Relaxed structures from a DFT study of Ru on W's site at the 1/2⟨111⟩ screw dislocation in W (Im-3m)

They can include metastable forms and reference structures, such as a clean host or a free molecule. Learned potentials proposed many of the starting structures, and made any amorphous part.

The defect in the dipole's cell (RuW692), relaxed in PBEsol with the first 510 atoms held:
693
Lattice="27.0911 -24.573 1.3645 27.0911 24.573 -1.3645 0 0 8.1959" pbc="T T T"
W 27.739 21.22 -1.048
W 14.846 12.286 -0.56
W 38.057 12.286 -0.622
W 18.725 10.058 -0.394
W 34.188 10.056 -0.444
W 18.725 14.513 -0.394
W 34.188 14.516 -0.444
W 18.73 5.598 -0.292
W 22.596 7.825 -0.271
W 30.321 7.82 -0.297
W 26.46 10.053 -0.285
W 22.595 12.285 -0.315
W 30.324 12.285 -0.341
W 26.46 14.517 -0.285
W 22.596 16.746 -0.27
W 30.321 16.75 -0.297
W 30.312 3.35 -0.165
W 26.457 5.587 -0.202
W 26.457 18.983 -0.201
W 30.312 21.222 -0.164
W 18.73 1.13 -0.056
W 9.648 3.382 -0.082
W 22.593 3.359 -0.137
W 26.447 1.117 -0.048
W 26.448 23.455 -0.047
W 9.663 7.834 0.073
W 18.719 -3.354 0.215
W 14.889 -1.138 0.218
W 13.558 5.616 0.33
W 13.552 10.061 0.293
W 4.501 -1.111 0.377
W 36.767 14.515 0.355
W 14.84 -5.6 0.491
W 8.349 1.134 0.536
W 17.436 7.83 0.506
W 32.897 7.823 0.546
W 17.432 12.285 0.46
W 32.9 12.285 0.502
W 32.897 16.749 0.546
W 38.052 -10.062 0.614
W 4.494 3.365 0.618
W 21.306 10.056 0.584
W 29.036 10.053 0.603
W 25.172 12.285 0.616
W 21.306 14.514 0.584
W 29.035 14.518 0.603
W 13.577 1.143 0.677
W 17.444 3.369 0.681
W 21.307 5.595 0.679
W 29.031 5.586 0.688
W 25.172 7.822 0.658
W 25.172 16.748 0.659
W 29.031 18.985 0.689
W 10.966 -7.831 0.756
W 10.956 -3.378 0.835
W 25.167 3.355 0.781
W 25.166 21.217 0.783
W 21.302 1.125 0.865
W 29.02 1.113 0.852
W 8.365 5.604 0.854
W 7.092 -5.594 1.009
W 29.011 -3.359 1.044
W 17.446 -1.116 1.026
W 25.157 -1.118 0.955
W 25.147 -18.984 1.107
W 25.147 -5.588 1.108
W 21.292 -3.351 1.072
W 12.257 3.415 1.137
W 12.257 7.837 1.137
W 32.874 -18.973 1.198
W 29.008 -16.746 1.177
W 25.144 -14.517 1.191
W 21.28 -12.286 1.248
W 29.009 -12.286 1.222
W 25.144 -10.054 1.192
W 21.283 -7.821 1.204
W 29.009 -7.825 1.177
W 32.874 -5.599 1.199
W 7.067 -1.116 1.246
W 32.879 -14.514 1.3
W 32.879 -10.059 1.301
W 17.422 -5.593 1.263
W 16.141 10.059 1.327
W 35.477 12.286 1.317
W 16.141 14.512 1.328
W 17.416 -10.056 1.35
W 13.556 -3.378 1.437
W 3.211 1.126 1.408
W 16.149 5.603 1.419
W 35.476 16.746 1.351
W 13.547 -12.287 1.528
W 36.758 -12.287 1.467
W 13.547 -7.831 1.515
W 20.017 7.828 1.501
W 23.884 10.054 1.53
W 31.611 10.053 1.461
W 20.015 12.285 1.454
W 27.748 12.285 1.518
W 23.884 14.516 1.531
W 31.611 14.518 1.461
W 10.935 1.141 1.594
W 7.069 3.37 1.591
W 23.882 5.591 1.617
W 31.605 5.588 1.551
W 27.747 7.82 1.56
W 27.747 16.75 1.561
W 23.882 18.98 1.618
W 31.605 18.983 1.552
W 40.643 -10.062 1.658
W 16.163 1.133 1.737
W 20.019 3.365 1.655
W 27.739 3.351 1.683
W 27.739 21.22 1.684
W 9.673 -5.6 1.781
W 23.876 1.121 1.778
W 27.728 -23.452 1.859
W 20.012 -1.111 1.896
W 27.729 -1.121 1.861
W 10.956 5.617 1.943
W 27.721 -18.98 2.021
W 27.722 -5.591 2.021
W 23.865 -3.352 1.955
W 31.585 -3.365 1.984
W 23.857 -16.751 2.078
W 31.587 -16.744 2.137
W 27.72 -14.516 2.108
W 23.856 -12.286 2.12
W 27.72 -10.055 2.108
W 23.857 -7.821 2.079
W 31.587 -7.828 2.138
W 19.999 -5.588 2.088
W 5.793 -3.355 2.058
W 16.145 -3.365 2.138
W 9.624 -1.138 2.056
W 38.057 12.286 2.11
W 31.589 -12.286 2.185
W 19.993 -10.054 2.177
W 1.929 -1.114 2.218
W 14.85 7.834 2.201
W 14.846 12.286 2.172
W 35.463 -14.513 2.311
W 16.127 -12.286 2.321
W 35.463 -10.06 2.311
W 16.128 -7.826 2.288
W 5.783 1.13 2.329
W 18.725 10.058 2.338
W 34.188 10.056 2.288
W 18.725 14.513 2.338
W 34.188 14.516 2.288
W 14.865 3.382 2.354
W 18.73 5.598 2.44
W 30.321 7.82 2.435
W 26.46 10.053 2.447
W 22.595 12.285 2.417
W 30.324 12.285 2.391
W 26.46 14.517 2.447
W 30.321 16.75 2.435
W 39.348 -12.287 2.501
W 12.256 -10.059 2.502
W 12.257 -5.603 2.502
W 12.258 -1.144 2.499
W 26.457 5.587 2.53
W 22.596 7.825 2.461
W 22.596 16.746 2.462
W 26.457 18.983 2.531
W 9.648 3.382 2.65
W 22.593 3.359 2.595
W 30.312 3.35 2.567
W 30.312 21.222 2.568
W 18.73 1.13 2.676
W 26.447 1.117 2.684
W 26.448 23.455 2.685
W 22.584 -1.114 2.787
W 30.302 -1.126 2.774
W 9.663 7.834 2.805
W 26.437 -21.217 2.856
W 8.368 -3.366 2.867
W 18.719 -3.354 2.947
W 26.438 -3.355 2.857
W 30.297 -18.976 2.959
W 26.432 -16.749 2.979
W 22.568 -14.518 3.035
W 26.432 -12.285 3.023
W 22.568 -10.053 3.035
W 26.432 -7.823 2.98
W 22.573 -5.587 2.95
W 30.297 -5.596 2.959
W 14.889 -1.138 2.95
W 13.552 10.061 3.025
W 34.168 -16.743 3.132
W 30.298 -14.515 3.054
W 18.704 -12.286 3.137
W 30.298 -10.057 3.055
W 18.707 -7.823 3.093
W 34.168 -7.831 3.133
W 4.501 -1.111 3.109
W 13.558 5.616 3.062
W 36.767 14.515 3.087
W 34.172 -12.286 3.178
W 14.84 -5.6 3.223
W 17.436 7.83 3.238
W 17.432 12.285 3.192
W 32.9 12.285 3.234
W 38.052 -14.512 3.345
W 14.837 -10.058 3.283
W 38.052 -10.062 3.346
W 8.349 1.134 3.268
W 32.897 7.823 3.278
W 21.306 10.056 3.316
W 29.036 10.053 3.335
W 25.172 12.285 3.348
W 21.306 14.514 3.316
W 29.035 14.518 3.335
W 32.897 16.749 3.278
W 13.577 1.143 3.409
W 4.494 3.365 3.35
W 17.444 3.369 3.413
W 21.307 5.595 3.411
W 29.031 5.586 3.42
W 25.172 7.822 3.39
W 25.172 16.748 3.391
W 29.031 18.985 3.421
W 10.966 -7.831 3.488
W 25.167 3.355 3.513
W 25.166 21.217 3.515
W 10.956 -3.378 3.567
W 21.302 1.125 3.597
W 29.02 1.113 3.584
W 8.365 5.604 3.586
W 7.092 -5.594 3.741
W 25.157 -1.118 3.687
W 29.011 -21.213 3.774
W 25.147 -18.984 3.839
W 25.147 -5.588 3.84
W 21.292 -3.351 3.804
W 29.011 -3.359 3.776
W 17.446 -1.116 3.758
W 32.874 -18.973 3.93
W 29.008 -16.746 3.909
W 25.144 -14.517 3.923
W 25.144 -10.054 3.924
W 21.283 -7.821 3.936
W 29.009 -7.825 3.909
W 32.874 -5.599 3.931
W 12.257 3.415 3.869
W 12.257 7.837 3.869
W 32.879 -14.514 4.032
W 21.28 -12.286 3.98
W 29.009 -12.286 3.954
W 32.879 -10.059 4.033
W 17.422 -5.593 3.995
W 7.067 -1.116 3.978
W 35.477 12.286 4.049
W 17.416 -10.056 4.082
W 3.211 1.126 4.14
W 16.141 10.059 4.059
W 16.141 14.512 4.06
W 35.476 16.746 4.083
W 36.758 -12.287 4.199
W 13.547 -7.831 4.247
W 13.556 -3.378 4.169
W 16.149 5.603 4.151
W 20.017 7.828 4.233
W 31.611 10.053 4.193
W 20.015 12.285 4.186
W 31.611 14.518 4.193
W 13.547 -12.287 4.26
W 10.935 1.141 4.326
W 7.069 3.37 4.323
W 23.882 5.591 4.349
W 31.605 5.588 4.283
W 27.747 7.82 4.292
W 23.884 10.054 4.262
W 27.748 12.285 4.25
W 23.884 14.516 4.263
W 27.747 16.75 4.293
W 31.605 18.983 4.283
W 40.643 -10.062 4.39
W 20.019 3.365 4.387
W 27.739 3.351 4.415
W 23.882 18.98 4.35
W 27.739 21.22 4.416
W 9.673 -5.6 4.513
W 16.163 1.133 4.469
W 23.876 1.121 4.51
W 27.728 -23.452 4.591
W 20.012 -1.111 4.628
W 27.729 -1.121 4.593
W 23.865 -3.352 4.687
W 31.585 -3.365 4.716
W 10.956 5.617 4.675
W 27.721 -18.98 4.753
W 23.857 -16.751 4.81
W 27.72 -14.516 4.84
W 27.72 -10.055 4.84
W 23.857 -7.821 4.811
W 19.999 -5.588 4.82
W 27.722 -5.591 4.753
W 5.793 -3.355 4.79
W 9.624 -1.138 4.788
W 38.057 12.286 4.842
W 31.587 -16.744 4.869
W 23.856 -12.286 4.852
W 31.589 -12.286 4.917
W 19.993 -10.054 4.909
W 31.587 -7.828 4.87
W 16.145 -3.365 4.87
W 14.85 7.834 4.933
W 14.846 12.286 4.904
W 35.463 -14.513 5.043
W 35.463 -10.06 5.043
W 16.128 -7.827 5.02
W 1.929 -1.114 4.95
W 34.188 10.056 5.02
W 34.188 14.516 5.02
W 16.127 -12.286 5.053
W 5.783 1.13 5.061
W 14.865 3.382 5.086
W 18.725 10.058 5.07
W 22.595 12.285 5.149
W 30.324 12.285 5.123
W 18.725 14.513 5.07
W 39.348 -12.287 5.233
W 12.256 -10.059 5.234
W 12.257 -5.603 5.234
W 12.258 -1.144 5.231
W 18.73 5.598 5.172
W 22.596 7.825 5.193
W 30.321 7.82 5.167
W 26.46 10.053 5.179
W 26.46 14.517 5.179
W 22.596 16.746 5.194
W 30.321 16.75 5.167
W 22.593 3.359 5.327
W 30.312 3.35 5.299
W 26.457 5.587 5.262
W 26.457 18.983 5.263
W 30.312 21.222 5.3
W 18.73 1.13 5.408
W 26.447 1.117 5.416
W 9.648 3.382 5.382
W 26.448 23.455 5.417
W 22.584 -1.114 5.519
W 30.302 -1.126 5.506
W 9.663 7.834 5.537
W 26.437 -21.217 5.588
W 8.368 -3.366 5.599
W 26.438 -3.355 5.589
W 30.297 -18.976 5.691
W 26.432 -16.749 5.711
W 26.432 -7.823 5.712
W 22.573 -5.587 5.682
W 30.297 -5.596 5.691
W 18.719 -3.354 5.679
W 14.889 -1.138 5.682
W 22.568 -14.518 5.767
W 30.298 -14.515 5.786
W 26.432 -12.285 5.755
W 22.568 -10.053 5.767
W 30.298 -10.057 5.786
W 18.707 -7.823 5.825
W 4.501 -1.111 5.841
W 13.558 5.616 5.794
W 13.552 10.061 5.757
W 36.767 14.515 5.819
W 34.168 -16.743 5.864
W 18.704 -12.286 5.869
W 34.172 -12.286 5.91
W 34.168 -7.831 5.865
W 17.432 12.285 5.924
W 14.837 -10.058 6.015
W 14.84 -5.6 5.955
W 8.349 1.134 6
W 17.436 7.83 5.97
W 32.897 7.823 6.01
W 21.306 10.056 6.048
W 32.9 12.285 5.966
W 21.306 14.514 6.048
W 32.897 16.749 6.01
W 38.052 -14.512 6.077
W 38.052 -10.062 6.078
W 13.577 1.143 6.141
W 4.494 3.365 6.082
W 17.444 3.369 6.145
W 21.307 5.595 6.143
W 25.172 7.822 6.122
W 29.036 10.053 6.067
W 25.172 12.285 6.08
W 29.035 14.518 6.067
W 25.172 16.748 6.123
W 10.966 -7.831 6.22
W 25.167 3.355 6.245
W 29.031 5.586 6.152
W 29.031 18.985 6.153
W 25.166 21.217 6.247
W 10.956 -3.378 6.299
W 21.302 1.125 6.329
W 29.02 1.113 6.316
W 8.365 5.604 6.318
W 25.157 -1.118 6.419
W 29.011 -21.213 6.506
W 7.092 -5.594 6.473
W 21.292 -3.351 6.536
W 29.011 -3.359 6.508
W 17.446 -1.116 6.49
W 25.147 -18.984 6.571
W 29.008 -16.746 6.641
W 29.009 -7.825 6.641
W 25.147 -5.588 6.572
W 12.257 3.415 6.601
W 12.257 7.837 6.601
W 32.874 -18.973 6.662
W 25.144 -14.517 6.655
W 21.28 -12.286 6.712
W 29.009 -12.286 6.686
W 25.144 -10.054 6.655
W 21.283 -7.821 6.668
W 17.422 -5.593 6.727
W 32.874 -5.599 6.663
W 7.067 -1.116 6.71
W 32.879 -14.514 6.764
W 17.416 -10.056 6.814
W 32.879 -10.059 6.765
W 16.141 10.059 6.791
W 35.477 12.286 6.781
W 16.141 14.512 6.792
W 35.476 16.746 6.815
W 36.758 -12.287 6.931
W 13.556 -3.378 6.901
W 3.211 1.126 6.872
W 16.149 5.603 6.883
W 31.611 10.053 6.925
W 20.015 12.285 6.918
W 31.611 14.518 6.926
W 13.547 -12.287 6.992
W 13.547 -7.831 6.979
W 31.605 5.588 7.015
W 20.017 7.828 6.965
W 27.747 7.82 7.024
W 23.884 10.054 6.994
W 27.748 12.285 6.982
W 23.884 14.516 6.995
W 27.747 16.75 7.025
W 31.605 18.983 7.016
W 40.643 -10.062 7.122
W 10.935 1.141 7.058
W 7.069 3.37 7.055
W 20.019 3.365 7.119
W 27.739 3.351 7.147
W 23.882 5.591 7.081
W 23.882 18.98 7.082
W 9.673 -5.6 7.245
W 16.163 1.133 7.201
W 23.876 1.121 7.242
W 27.728 -23.452 7.323
W 27.729 -1.121 7.325
W 23.865 -3.352 7.419
W 31.585 -3.365 7.448
W 20.012 -1.111 7.36
W 10.956 5.617 7.407
W 27.721 -18.98 7.485
W 23.857 -16.751 7.542
W 23.857 -7.821 7.543
W 27.722 -5.591 7.485
W 5.793 -3.355 7.522
W 9.624 -1.138 7.52
W 31.587 -16.744 7.601
W 27.72 -14.516 7.572
W 23.856 -12.286 7.584
W 31.589 -12.286 7.649
W 19.993 -10.054 7.641
W 27.72 -10.055 7.572
W 31.587 -7.828 7.602
W 19.999 -5.588 7.552
W 16.145 -3.365 7.602
W 1.929 -1.114 7.682
W 14.85 7.834 7.665
W 35.463 -14.513 7.775
W 16.127 -12.286 7.785
W 35.463 -10.06 7.775
W 16.128 -7.827 7.752
W 5.783 1.13 7.793
W 14.865 3.382 7.819
W 39.348 -12.287 7.966
W 12.256 -10.059 7.966
W 12.257 -5.603 7.966
W 12.258 -1.144 7.963
W 30.302 -1.126 8.238
W 26.437 -21.217 8.32
W 8.368 -3.366 8.331
W 26.438 -3.355 8.321
W 22.584 -1.114 8.251
W 30.297 -18.976 8.423
W 26.432 -16.749 8.443
W 26.432 -7.823 8.444
W 22.573 -5.587 8.414
W 30.297 -5.596 8.423
W 22.568 -14.518 8.499
W 30.298 -14.515 8.518
W 26.432 -12.285 8.487
W 22.568 -10.053 8.499
W 30.298 -10.057 8.519
W 34.168 -16.743 8.596
W 18.704 -12.286 8.601
W 34.172 -12.286 8.642
W 18.707 -7.823 8.557
W 34.168 -7.831 8.597
W 14.837 -10.058 8.748
W 38.052 -14.512 8.809
W 29.011 -21.213 9.238
W 44.513 5.591 -0.104
W 40.636 3.353 0.106
W 34.162 -3.37 0.228
W 38.036 -1.154 0.247
W 40.639 7.824 0.158
W 47.106 -3.363 0.28
W 43.241 -1.096 0.328
W 50.967 -1.122 0.41
W 36.764 5.597 0.431
W 36.768 10.055 0.359
W 47.108 1.111 0.527
W 38.049 -5.611 0.572
W 36.709 1.134 0.7
W 32.884 3.353 0.697
W 47.089 5.589 0.721
W 21.306 18.978 0.676
W 41.941 -7.833 0.83
W 43.236 3.351 0.754
W 43.217 7.822 0.925
W 41.952 -3.37 0.96
W 32.875 -1.131 0.966
W 45.818 -5.596 1.063
W 39.348 10.057 1.141
W 21.283 -16.751 1.203
W 49.682 -3.359 1.225
W 39.345 5.603 1.158
W 36.739 -3.383 1.285
W 45.816 -1.128 1.296
W 39.276 1.141 1.288
W 17.414 -14.518 1.351
W 36.755 -7.834 1.437
W 49.673 1.113 1.419
W 35.477 7.825 1.357
W 41.953 1.129 1.539
W 35.456 3.363 1.515
W 20.016 16.745 1.499
W 45.81 3.355 1.577
W 40.65 -5.613 1.687
W 31.592 1.111 1.746
W 44.526 -7.829 1.866
W 35.443 -1.136 1.911
W 41.928 5.585 1.861
W 41.927 10.056 1.921
W 23.866 -21.221 1.954
W 44.526 -3.358 2.024
W 40.661 -1.148 1.961
W 38.06 7.825 2.135
W 19.992 -14.519 2.178
W 35.457 -5.603 2.219
W 48.39 -1.127 2.226
W 38.039 3.378 2.24
W 52.247 1.117 2.32
W 44.523 1.116 2.375
W 48.383 3.35 2.434
W 34.183 5.592 2.383
W 39.348 -7.836 2.498
W 39.346 -3.412 2.492
W 34.159 1.113 2.62
W 44.509 5.585 2.624
W 43.238 -5.603 2.771
W 40.643 3.37 2.828
W 22.573 -18.986 2.949
W 40.638 7.826 2.891
W 34.16 -3.37 2.961
W 47.108 -3.365 3.011
W 38.021 -1.151 2.978
W 18.706 -16.75 3.093
W 43.251 -1.133 3.07
W 50.965 -1.122 3.141
W 36.768 10.055 3.091
W 36.764 5.598 3.166
W 38.046 -5.614 3.305
W 47.095 1.111 3.258
W 36.712 1.135 3.438
W 32.886 3.352 3.431
W 21.306 18.977 3.408
W 43.231 3.349 3.499
W 47.09 5.589 3.452
W 41.941 -7.833 3.562
W 41.954 -3.385 3.696
W 32.875 -1.131 3.699
W 43.217 7.823 3.656
W 45.818 -5.596 3.795
W 21.282 -16.752 3.935
W 39.353 5.588 3.895
W 39.349 10.056 3.874
W 36.739 -3.38 4.018
W 49.683 -3.36 3.958
W 45.81 -1.127 4.03
W 39.314 1.137 4.008
W 17.414 -14.518 4.084
W 49.675 1.113 4.149
W 35.478 7.824 4.089
W 36.754 -7.835 4.169
W 35.461 3.364 4.246
W 20.016 16.745 4.231
W 41.965 1.114 4.294
W 45.811 3.352 4.305
W 40.647 -5.616 4.418
W 31.593 1.111 4.478
W 44.526 -7.83 4.597
W 35.441 -1.136 4.644
W 41.93 5.59 4.595
W 23.865 -21.221 4.685
W 40.648 -1.181 4.682
W 41.928 10.055 4.654
W 44.535 -3.373 4.76
W 19.992 -14.519 4.909
W 38.06 7.825 4.867
W 35.456 -5.603 4.952
W 48.389 -1.126 4.956
W 38.054 3.369 4.975
W 44.528 1.118 5.119
W 52.247 1.117 5.052
W 34.184 5.591 5.116
W 39.347 -7.837 5.231
W 39.342 -3.414 5.229
W 48.383 3.35 5.166
W 34.164 1.114 5.353
W 44.516 5.595 5.355
W 43.237 -5.602 5.506
W 40.677 3.338 5.569
W 40.639 7.824 5.622
W 22.573 -18.986 5.681
W 34.161 -3.37 5.694
W 47.106 -3.363 5.744
W 38.027 -1.132 5.709
W 18.705 -16.752 5.823
W 43.235 -1.135 5.792
W 36.768 10.056 5.823
W 50.965 -1.122 5.873
W 36.768 5.595 5.898
W 38.046 -5.615 6.039
W 47.103 1.111 5.987
W 21.306 18.977 6.14
W 36.726 1.137 6.166
W 32.886 3.353 6.161
W 43.26 3.383 6.223
W 47.092 5.59 6.185
W 41.94 -7.833 6.294
W 41.948 -3.376 6.429
W 32.875 -1.131 6.431
W 43.218 7.822 6.389
W 45.82 -5.599 6.529
W 39.356 5.588 6.623
W 39.349 10.056 6.605
W 21.283 -16.75 6.666
W 36.742 -3.377 6.749
W 49.683 -3.36 6.689
W 17.415 -14.517 6.815
W 45.813 -1.123 6.761
W 39.378 1.128 6.754
W 35.478 7.824 6.821
W 36.755 -7.834 6.901
W 49.675 1.113 6.882
Ru 42.091 1.176 6.998
W 35.461 3.362 6.978
W 45.815 3.356 7.039
W 20.017 16.744 6.963
W 40.648 -5.612 7.152
W 31.593 1.111 7.209
W 44.525 -7.829 7.33
W 41.934 5.586 7.326
W 23.865 -21.221 7.417
W 35.446 -1.134 7.375
W 40.676 -1.103 7.421
W 41.928 10.055 7.385
W 44.528 -3.358 7.492
W 19.992 -14.519 7.642
W 38.059 7.828 7.597
W 35.456 -5.603 7.684
W 48.39 -1.126 7.689
W 38.044 3.368 7.703
W 52.246 1.117 7.784
W 34.183 5.591 7.847
W 44.567 1.125 7.851
W 48.385 3.351 7.898
W 39.347 -7.837 7.963
W 39.352 -3.404 7.959
W 34.158 1.114 8.083
W 43.238 -5.599 8.236
W 22.574 -18.985 8.413
W 18.706 -16.75 8.556
